Computed properties of Pb3C (Cmme)

Pb3C was modelled from Ba3O (Cmme; itself a constructed crystal) by replacing O by C, then replacing Ba by Pb.

Method
We optimised the atoms and lattice with plane-wave r2SCAN in our DFT code, keeping the symmetry. For comparison we relaxed it with the hybrid HSE06 (our DFT code), PBEsol (our DFT code) and the hybrid HISS (our DFT code).

Computing times, on virtual CPUs of a shared AMD EPYC server
Method | k-points | One run
r2SCAN (our DFT code) | 8×8×14 | 98 s on 2 CPUs
r2SCAN (VASP) | 8×8×14 | not given
PBEsol (our DFT code) | 8×8×14 | 2.1 min on 1 CPU
r2SCAN+SOC (our DFT code) | 8×8×14 | 3.1 min on 6 CPUs
OFR2 (VASP) | 8×8×14 | not given
HSE06 (our DFT code) | 7×7×11 | 44 s on 16 CPUs
HISS (our DFT code) | 7×7×11 | 97 s on 16 CPUs
One run is the wall time to compute the 8-atom cell from scratch, at fixed geometry with those k-points, plus any analysis of its bands, orbitals and charges, which differs between methods.

A machine-learned potential finds that this structure, once disturbed, distorts and gains at least 64 meV per atom. The formation energy's elemental references include diamond-cubic C. HSE06 tends to make a metal's bands too wide and its moments too large, so a GGA is often nearer to measurement. HISS tends to make a metal's bands too wide and its moments too large, so a GGA is often nearer to measurement. HISS is a doubly range-separated hybrid on PBE, with exact exchange only at middle range. The density of states is a broadened average over interpolated bands, and can be 20% or more from the value at the Fermi level itself.

Structure
The crystal is orthorhombic, Cmme (No. 67), with a = 6.539 Å, b = 17.371 Å, c = 3.696 Å. Its sites are C 4a (1/4, 0, 0); Pb 4g (0, 1/4, 0.174), 8m (0, 0.5811, 0.248).

Properties
Property | Method and value
Formation energy (eV/atom) | r2SCAN gives 0.859, HSE06 gives 0.976, PBEsol gives 0.918
Volume per atom (Å³) | r2SCAN gives 26.24, HSE06 gives 25.88, PBEsol gives 25.07, HISS gives 25.60
Density of states at E_F (states/eV per atom) | r2SCAN gives 0.40, HSE06 gives 0.33, PBEsol gives 0.42, HISS gives 0.31
Highest phonon at Γ (cm⁻¹) | HSE06 gives 565, PBEsol gives 539

It has no band gap in r2SCAN, and the states at the Fermi level are mainly Pb p and C p. It has none in HSE06 or HISS either. The machine-learned potential SevenNet-0 has no result, as it relaxes the parent to another structure.

Stability
At 0 K, PBEsol finds it unstable, with imaginary vibration at the zone centre (down to 76i cm⁻¹). In r2SCAN it is unstable against its elements.